Relaxed structures from a DFT study of the etch step *NH + HCl(g) → Cl (on 1 Si) + *NH-H (HCl splitting its H-Cl bond; once the site has reacted with 1 HCl) on bare β-Si3N4(0001)

They can include metastable forms, forms that only their symmetry keeps from distorting, and reference structures, such as a clean host or a free molecule. Many lattices were held, and may come from another functional. Learned potentials proposed many of the starting structures, and made any amorphous part.

A slab (2 Cl, 20 H, 60 N and 45 Si atoms), relaxed in r2SCAN+rVV10 with the first 60 atoms held:
127
Lattice="13.1581 0 0 -6.5791 11.3953 0 0 0 25" pbc="T T F"
H 10.907 0.976 6
H 6.859 1.361 6
H 1.971 1.461 6
H 4.328 4.775 6
H 0.28 5.159 6
H 8.55 5.26 6
H -2.251 8.573 6
H 6.859 8.958 6
H 1.971 9.058 6
H 4.546 1.866 6.36
H -0.657 2.727 6.36
H 9.269 3.005 6.359
H -2.033 5.664 6.36
H 5.922 6.525 6.36
H 2.689 6.803 6.359
H 4.546 9.463 6.36
H -0.657 10.323 6.36
H -3.89 10.602 6.359
N 8.772 0 7.197
Si 10.487 0.212 7.197
Si 7.731 1.379 7.197
Si 1.52 2.207 7.197
N -0.203 2.392 7.197
N 4.609 2.426 7.197
N 8.752 2.779 7.197
N 2.193 3.798 7.197
Si 3.908 4.011 7.197
Si 1.152 5.177 7.197
Si 8.099 6.006 7.197
N -1.97 6.225 7.197
N 6.376 6.191 7.197
N 2.173 6.577 7.197
N -4.386 7.597 7.197
Si -2.672 7.809 7.197
Si 7.731 8.975 7.197
Si 1.52 9.804 7.197
N -0.203 9.989 7.197
N 4.609 10.023 7.197
N -4.406 10.375 7.197
N 4.386 0 8.649
N 10.985 1.02 8.649
N 1.97 1.372 8.649
N 6.783 1.406 8.649
Si 5.059 1.591 8.649
Si -1.152 2.42 8.649
Si 9.251 3.586 8.649
N -2.193 3.799 8.649
N 4.406 4.818 8.649
N 0.203 5.205 8.649
N 8.549 5.171 8.649
Si -1.52 5.389 8.649
Si 5.427 6.218 8.649
Si 2.672 7.384 8.649
N 4.386 7.597 8.649
N -2.173 8.617 8.649
N 1.97 8.969 8.649
N 6.782 9.003 8.649
Si 5.059 9.188 8.649
Si -1.152 10.017 8.649
Si -3.908 11.183 8.649
Si 10.502 0.182 10.07
Si 7.752 1.396 10.066
Si 1.487 2.209 10.071
N -0.231 2.358 10.109
N 4.651 2.417 10.11
N 8.736 2.817 10.108
N 2.196 3.797 10.119
Si 3.924 3.985 10.072
Si 1.167 5.203 10.07
Si 8.071 6.014 10.068
N -1.922 6.218 10.11
N 6.347 6.158 10.111
N 2.157 6.619 10.108
N -4.381 7.606 10.122
Si -2.648 7.781 10.094
Si 7.747 9.002 10.071
Si 1.501 9.788 10.118
N -0.226 9.96 10.105
N 4.647 10.008 10.113
N -4.415 10.418 10.114
N 2.197 11.383 10.126
N 10.907 1.035 11.532
N 6.818 1.334 11.538
N 2.01 1.432 11.543
N 4.335 4.811 11.547
N 0.229 5.101 11.531
N 8.608 5.247 11.531
N 6.815 8.931 11.542
Si -1.197 10.028 11.549
N 4.38 0.015 11.602
Si 5.093 1.598 11.628
Si -1.18 2.411 11.625
Si 9.249 3.624 11.624
N 10.962 3.796 11.571
Si -1.506 5.375 11.631
Si 5.406 6.201 11.636
Si 2.669 7.391 11.637
N 4.384 7.594 11.584
N -2.222 8.624 11.574
N 1.943 8.996 11.618
Si 5.079 9.173 11.634
Si -3.921 11.209 11.634
Si 7.997 1.481 12.751
Si 1.313 2.33 12.797
Si 3.864 3.759 12.792
Si 1.366 5.209 12.777
Si 7.919 6.167 12.775
Si -5.192 9.047 12.78
Si 3.875 11.391 12.788
Si -2.642 7.612 12.91
N -0.267 2.369 13.041
N 4.651 2.385 13.047
N 8.755 2.86 13.033
N -1.89 6.197 13.026
N 6.34 6.181 13.032
N 2.245 6.518 13.006
N 4.625 9.996 13.025
N -0.197 10.071 12.951
N -4.394 10.414 13.039
Si 1.484 9.824 13.059
N 8.788 0.039 13.233
N -4.377 7.591 13.245
N 2.187 3.753 13.264
H -0.607 10.677 13.657
H -0.759 8.597 14.7
Cl -2.048 8.653 14.939
Cl 1.781 8.907 14.866

A slab (2 Cl, 20 H, 60 N and 45 Si atoms), relaxed in r2SCAN+rVV10 with the first 60 atoms held:
127
Lattice="13.1581 0 0 -6.5791 11.3953 0 0 0 25" pbc="T T F"
H 10.907 0.976 6
H 6.859 1.361 6
H 1.971 1.461 6
H 4.328 4.775 6
H 0.28 5.159 6
H 8.55 5.26 6
H -2.251 8.573 6
H 6.859 8.958 6
H 1.971 9.058 6
H 4.546 1.866 6.36
H -0.657 2.727 6.36
H 9.269 3.005 6.359
H -2.033 5.664 6.36
H 5.922 6.525 6.36
H 2.689 6.803 6.359
H 4.546 9.463 6.36
H -0.657 10.323 6.36
H -3.89 10.602 6.359
N 8.772 0 7.197
Si 10.487 0.212 7.197
Si 7.731 1.379 7.197
Si 1.52 2.207 7.197
N -0.203 2.392 7.197
N 4.609 2.426 7.197
N 8.752 2.779 7.197
N 2.193 3.798 7.197
Si 3.908 4.011 7.197
Si 1.152 5.177 7.197
Si 8.099 6.006 7.197
N -1.97 6.225 7.197
N 6.376 6.191 7.197
N 2.173 6.577 7.197
N -4.386 7.597 7.197
Si -2.672 7.809 7.197
Si 7.731 8.975 7.197
Si 1.52 9.804 7.197
N -0.203 9.989 7.197
N 4.609 10.023 7.197
N -4.406 10.375 7.197
N 4.386 0 8.649
N 10.985 1.02 8.649
N 1.97 1.372 8.649
N 6.783 1.406 8.649
Si 5.059 1.591 8.649
Si -1.152 2.42 8.649
Si 9.251 3.586 8.649
N -2.193 3.799 8.649
N 4.406 4.818 8.649
N 0.203 5.205 8.649
N 8.549 5.171 8.649
Si -1.52 5.389 8.649
Si 5.427 6.218 8.649
Si 2.672 7.384 8.649
N 4.386 7.597 8.649
N -2.173 8.617 8.649
N 1.97 8.969 8.649
N 6.782 9.003 8.649
Si 5.059 9.188 8.649
Si -1.152 10.017 8.649
Si -3.908 11.183 8.649
Si 10.494 0.186 10.067
Si 7.745 1.398 10.089
Si 1.484 2.208 10.071
N -0.233 2.363 10.11
N 4.639 2.412 10.108
N 8.734 2.818 10.108
N 2.192 3.797 10.124
Si 3.92 3.984 10.068
Si 1.168 5.207 10.072
Si 8.065 6.004 10.07
N -1.923 6.219 10.111
N 6.344 6.156 10.114
N 2.161 6.619 10.109
N -4.388 7.598 10.116
Si -2.661 7.776 10.063
Si 7.744 9.001 10.072
Si 1.504 9.789 10.121
N -0.229 9.952 10.113
N 4.648 10.013 10.108
N -4.418 10.416 10.113
N 2.191 11.384 10.12
N 10.899 1.044 11.523
N 2.006 1.428 11.545
N 4.333 4.814 11.541
N 0.23 5.12 11.538
N 8.609 5.245 11.535
N -2.258 8.627 11.538
N 6.815 8.927 11.544
N 4.377 0.001 11.608
N 6.803 1.335 11.554
Si 5.084 1.587 11.618
Si -1.185 2.409 11.626
Si 9.246 3.602 11.633
N -2.196 3.803 11.577
Si -1.5 5.371 11.629
Si 5.399 6.206 11.635
Si 2.672 7.4 11.637
N 4.387 7.601 11.583
N 1.953 9 11.614
Si 5.075 9.186 11.633
Si -1.193 10.013 11.562
Si -3.922 11.205 11.635
Si 1.309 2.332 12.796
Si 3.849 3.771 12.783
Si 1.37 5.221 12.785
Si 7.902 6.137 12.786
Si -2.725 7.552 12.77
Si -5.206 9.054 12.79
Si 3.841 11.391 12.764
Si 7.898 1.492 12.863
N -0.27 2.378 13.04
N 4.623 2.388 13.032
N 8.725 2.862 13.026
N -1.927 6.193 13.036
N 6.324 6.172 13.042
N 2.262 6.52 13.007
N -0.218 9.954 12.972
N 4.643 10.025 13.015
N -4.383 10.405 13.046
Si 1.478 9.801 13.076
N 8.768 0.032 13.206
N 2.18 3.758 13.265
N 8.764 7.585 13.252
H -0.693 10.323 13.789
Cl 6.519 1.408 14.844
Cl 1.897 8.951 14.879
H 7.497 0.874 15.507

A slab (2 Cl, 20 H, 60 N and 45 Si atoms), relaxed in r2SCAN+rVV10 with the first 60 atoms held:
127
Lattice="13.1581 0 0 -6.5791 11.3953 0 0 0 25" pbc="T T F"
H 10.907 0.976 6
H 6.859 1.361 6
H 1.971 1.461 6
H 4.328 4.775 6
H 0.28 5.159 6
H 8.55 5.26 6
H -2.251 8.573 6
H 6.859 8.958 6
H 1.971 9.058 6
H 4.546 1.866 6.36
H -0.657 2.727 6.36
H 9.269 3.005 6.359
H -2.033 5.664 6.36
H 5.922 6.525 6.36
H 2.689 6.803 6.359
H 4.546 9.463 6.36
H -0.657 10.323 6.36
H -3.89 10.602 6.359
N 8.772 0 7.197
Si 10.487 0.212 7.197
Si 7.731 1.379 7.197
Si 1.52 2.207 7.197
N -0.203 2.392 7.197
N 4.609 2.426 7.197
N 8.752 2.779 7.197
N 2.193 3.798 7.197
Si 3.908 4.011 7.197
Si 1.152 5.177 7.197
Si 8.099 6.006 7.197
N -1.97 6.225 7.197
N 6.376 6.191 7.197
N 2.173 6.577 7.197
N -4.386 7.597 7.197
Si -2.672 7.809 7.197
Si 7.731 8.975 7.197
Si 1.52 9.804 7.197
N -0.203 9.989 7.197
N 4.609 10.023 7.197
N -4.406 10.375 7.197
N 4.386 0 8.649
N 10.985 1.02 8.649
N 1.97 1.372 8.649
N 6.783 1.406 8.649
Si 5.059 1.591 8.649
Si -1.152 2.42 8.649
Si 9.251 3.586 8.649
N -2.193 3.799 8.649
N 4.406 4.818 8.649
N 0.203 5.205 8.649
N 8.549 5.171 8.649
Si -1.52 5.389 8.649
Si 5.427 6.218 8.649
Si 2.672 7.384 8.649
N 4.386 7.597 8.649
N -2.173 8.617 8.649
N 1.97 8.969 8.649
N 6.782 9.003 8.649
Si 5.059 9.188 8.649
Si -1.152 10.017 8.649
Si -3.908 11.183 8.649
Si 10.502 0.183 10.071
Si 7.752 1.396 10.066
Si 1.487 2.209 10.071
N -0.232 2.358 10.11
N 4.652 2.417 10.11
N 8.737 2.817 10.107
N 2.196 3.797 10.119
Si 3.924 3.985 10.072
Si 1.168 5.203 10.07
Si 8.071 6.013 10.068
N -1.922 6.217 10.111
N 6.347 6.158 10.111
N 2.157 6.619 10.108
N -4.381 7.605 10.121
Si -2.649 7.781 10.093
Si 7.747 9.001 10.07
Si 1.501 9.787 10.118
N -0.225 9.96 10.104
N 4.648 10.009 10.113
N -4.415 10.417 10.114
N 2.197 11.383 10.125
N 10.906 1.034 11.533
N 6.818 1.333 11.536
N 2.009 1.431 11.543
N 4.335 4.811 11.547
N 0.23 5.101 11.531
N 8.608 5.246 11.532
N 6.815 8.932 11.542
Si -1.198 10.029 11.547
N 4.378 0.016 11.599
Si 5.093 1.597 11.627
Si -1.18 2.41 11.627
Si 9.249 3.622 11.625
N 10.962 3.797 11.574
Si -1.505 5.375 11.631
Si 5.406 6.201 11.636
Si 2.669 7.391 11.637
N 4.384 7.594 11.584
N -2.224 8.626 11.571
N 1.943 8.996 11.618
Si 5.079 9.173 11.634
Si -3.921 11.209 11.634
Si 7.996 1.478 12.751
Si 1.313 2.33 12.797
Si 3.866 3.758 12.792
Si 1.367 5.208 12.777
Si 7.92 6.165 12.775
Si -5.193 9.046 12.781
Si 3.874 11.388 12.788
Si -2.642 7.613 12.906
N -0.198 10.074 12.944
N -0.266 2.368 13.042
N 4.653 2.384 13.047
N 8.753 2.857 13.033
N -1.887 6.201 13.026
N 6.34 6.181 13.033
N 2.245 6.518 13.007
N 4.628 9.996 13.027
N -4.39 10.411 13.04
Si 1.478 9.823 13.059
N 8.788 0.035 13.234
N -4.376 7.591 13.241
N 2.188 3.752 13.264
H -0.619 10.649 13.668
H -0.764 8.48 14.795
Cl -2.052 8.666 14.942
Cl 1.763 8.901 14.868

A slab (2 Cl, 20 H, 60 N and 45 Si atoms), relaxed in r2SCAN+rVV10 with the first 60 atoms held:
127
Lattice="13.1581 0 0 -6.5791 11.3953 0 0 0 25" pbc="T T F"
H 10.907 0.976 6
H 6.859 1.361 6
H 1.971 1.461 6
H 4.328 4.775 6
H 0.28 5.159 6
H 8.55 5.26 6
H -2.251 8.573 6
H 6.859 8.958 6
H 1.971 9.058 6
H 4.546 1.866 6.36
H -0.657 2.727 6.36
H 9.269 3.005 6.359
H -2.033 5.664 6.36
H 5.922 6.525 6.36
H 2.689 6.803 6.359
H 4.546 9.463 6.36
H -0.657 10.323 6.36
H -3.89 10.602 6.359
N 8.772 0 7.197
Si 10.487 0.212 7.197
Si 7.731 1.379 7.197
Si 1.52 2.207 7.197
N -0.203 2.392 7.197
N 4.609 2.426 7.197
N 8.752 2.779 7.197
N 2.193 3.798 7.197
Si 3.908 4.011 7.197
Si 1.152 5.177 7.197
Si 8.099 6.006 7.197
N -1.97 6.225 7.197
N 6.376 6.191 7.197
N 2.173 6.577 7.197
N -4.386 7.597 7.197
Si -2.672 7.809 7.197
Si 7.731 8.975 7.197
Si 1.52 9.804 7.197
N -0.203 9.989 7.197
N 4.609 10.023 7.197
N -4.406 10.375 7.197
N 4.386 0 8.649
N 10.985 1.02 8.649
N 1.97 1.372 8.649
N 6.783 1.406 8.649
Si 5.059 1.591 8.649
Si -1.152 2.42 8.649
Si 9.251 3.586 8.649
N -2.193 3.799 8.649
N 4.406 4.818 8.649
N 0.203 5.205 8.649
N 8.549 5.171 8.649
Si -1.52 5.389 8.649
Si 5.427 6.218 8.649
Si 2.672 7.384 8.649
N 4.386 7.597 8.649
N -2.173 8.617 8.649
N 1.97 8.969 8.649
N 6.782 9.003 8.649
Si 5.059 9.188 8.649
Si -1.152 10.017 8.649
Si -3.908 11.183 8.649
Si 10.488 0.194 10.063
Si 7.73 1.403 10.127
Si 1.483 2.204 10.074
N -0.229 2.378 10.104
N 4.637 2.408 10.103
N 8.729 2.817 10.109
N 2.192 3.792 10.129
Si 3.921 3.98 10.07
Si 1.166 5.198 10.07
Si 8.066 6.004 10.074
N -1.924 6.224 10.11
N 6.345 6.162 10.113
N 2.156 6.613 10.102
N -4.384 7.605 10.129
Si -2.66 7.775 10.06
Si 7.739 9.005 10.075
Si 1.515 9.796 10.113
N -0.225 9.952 10.117
N 4.637 10.015 10.101
N -4.414 10.414 10.115
N 2.187 11.386 10.117
N 10.922 1.06 11.5
N 1.981 1.413 11.549
N 4.319 4.831 11.532
N 0.22 5.124 11.531
N 8.613 5.247 11.533
N 6.797 8.936 11.543
Si -1.229 10.025 11.513
N 4.372 -0.001 11.621
N 6.791 1.315 11.597
Si 5.081 1.6 11.626
Si -1.179 2.429 11.618
Si 9.235 3.587 11.644
N -2.203 3.813 11.577
Si -1.504 5.373 11.627
Si 5.393 6.208 11.63
Si 2.671 7.38 11.624
N 4.379 7.603 11.578
N -2.235 8.616 11.555
N 1.945 8.983 11.601
Si 5.056 9.189 11.624
Si -3.937 11.202 11.644
Si 10.428 0.047 12.751
Si 1.306 2.339 12.803
Si 3.817 3.798 12.781
Si 1.344 5.227 12.788
Si 7.881 6.089 12.8
Si -2.776 7.526 12.758
Si 7.93 9.032 12.793
Si 7.789 1.535 13.048
N -0.275 2.387 13.037
N 4.506 2.379 12.989
N 8.694 2.884 13.027
N -1.902 6.217 13.038
N 6.303 6.171 13.041
N 2.238 6.528 13
N -0.206 9.915 13.042
N 4.575 10.026 12.993
N -4.373 10.366 13.04
N 8.786 0.063 13.142
Si 1.667 9.835 13.064
N 2.149 3.779 13.272
N 8.733 7.557 13.254
H -0.444 9.033 13.51
H -0.498 10.666 13.693
Cl 6.65 1.251 14.764
Cl 1.915 8.912 14.844
